Relaxed structures from a DFT study of the aqueous cleavage of the Si-N bond of Si(CH3)3-NHSiH3 (a cluster model of SiCN) by acid hydrolysis with H3O⁺; 3 further explicit waters

They can include metastable forms and fragments. Learned potentials proposed many of the starting structures.

The reactants' complex (3 C, 22 H, 1 N, 4 O and 2 Si atoms, charge +1, singlet), relaxed in B3LYP-D4 in a continuum of water:
32
pbc="F F F"
C -0.178 -1.515 1.321
Si 1.257 -0.85 0.353
C 2.683 -0.332 1.422
C 1.746 -1.942 -1.066
N 0.62 0.71 -0.424
Si 1.748 1.876 -1.234
O -3.381 -0.706 -0.508
O -0.737 2.185 1.507
O -3.069 0.812 1.747
O -1.341 -0.153 -2.315
H 0.104 -2.471 1.791
H -1.047 -1.696 0.67
H -0.479 -0.816 2.118
H 2.372 0.429 2.156
H 3.519 0.073 0.83
H 3.058 -1.208 1.977
H 0.885 -2.138 -1.726
H 2.106 -2.909 -0.679
H 2.552 -1.493 -1.667
H -0.116 0.43 -1.115
H 2.498 2.552 -0.159
H 2.636 1.096 -2.117
H 0.906 2.819 -1.996
H 0.096 1.251 0.321
H -4.227 -0.557 -0.956
H -2.694 -0.512 -1.187
H -1.597 1.707 1.637
H -0.284 2.131 2.363
H -3.209 0.285 0.92
H -3.844 1.39 1.813
H -1.568 0.489 -3.007
H -1.016 -0.934 -2.791

The products' complex (3 C, 22 H, 1 N, 4 O and 2 Si atoms, charge +1, singlet), relaxed in B3LYP-D4 in a continuum of water:
32
pbc="F F F"
C -2.093 0.109 -2.555
Si -0.446 -0.409 -1.852
C -0.063 -2.183 -2.279
C 0.924 0.745 -2.359
N 1.583 -0.168 1.638
Si 2.722 1.244 1.429
O -1.219 2.001 1.27
O -0.679 0.254 3.309
O -0.502 -0.257 -0.173
O -1.921 -1.622 1.661
H -2.903 -0.541 -2.183
H -2.332 1.149 -2.277
H -2.085 0.044 -3.657
H -0.846 -2.859 -1.896
H 0.902 -2.496 -1.845
H -0.006 -2.317 -3.372
H 1.883 0.436 -1.91
H 1.048 0.752 -3.454
H 0.709 1.776 -2.033
H 0.958 -0.065 2.469
H 1.855 2.413 1.199
H 3.563 0.916 0.264
H 3.494 1.339 2.682
H -0.546 2.692 1.176
H -0.945 1.292 0.643
H 0.904 -0.258 0.834
H -0.858 0.526 4.221
H -0.933 1.016 2.731
H 2.068 -1.07 1.732
H -1.083 -0.853 0.371
H -1.613 -2.526 1.828
H -1.539 -1.08 2.39

An intermediate (3 C, 22 H, 1 N, 4 O and 2 Si atoms, charge +1, singlet), relaxed in B3LYP-D4 in a continuum of water:
32
pbc="F F F"
C 0.667 -0.113 2.082
Si -0.199 -0.51 0.467
C 0.181 -2.057 -0.522
C -1.499 0.673 -0.185
N -1.728 -1.521 1.549
Si -1.298 -2.825 2.702
O 0.595 3.418 -2.52
O 1.55 2.979 0
O 1.301 0.388 -0.521
O 0.85 0.701 -3.183
H 1.199 -1.001 2.462
H -0.055 0.199 2.853
H 1.41 0.689 1.971
H 1.102 -2.531 -0.146
H 0.356 -1.794 -1.577
H -0.623 -2.806 -0.492
H -2.3 0.114 -0.696
H -1.088 1.405 -0.893
H -1.964 1.225 0.649
H -2.26 -0.792 2.038
H -0.165 -3.583 2.137
H -2.466 -3.715 2.894
H -0.925 -2.175 3.973
H 2.463 3.292 0.097
H 1.095 3.979 -3.131
H 0.691 2.504 -2.869
H 1.456 1.343 -0.255
H 1.265 3.272 -0.903
H 1.173 0.418 -1.504
H -2.369 -1.876 0.83
H 1.548 0.425 -3.798
H 0.04 0.275 -3.51
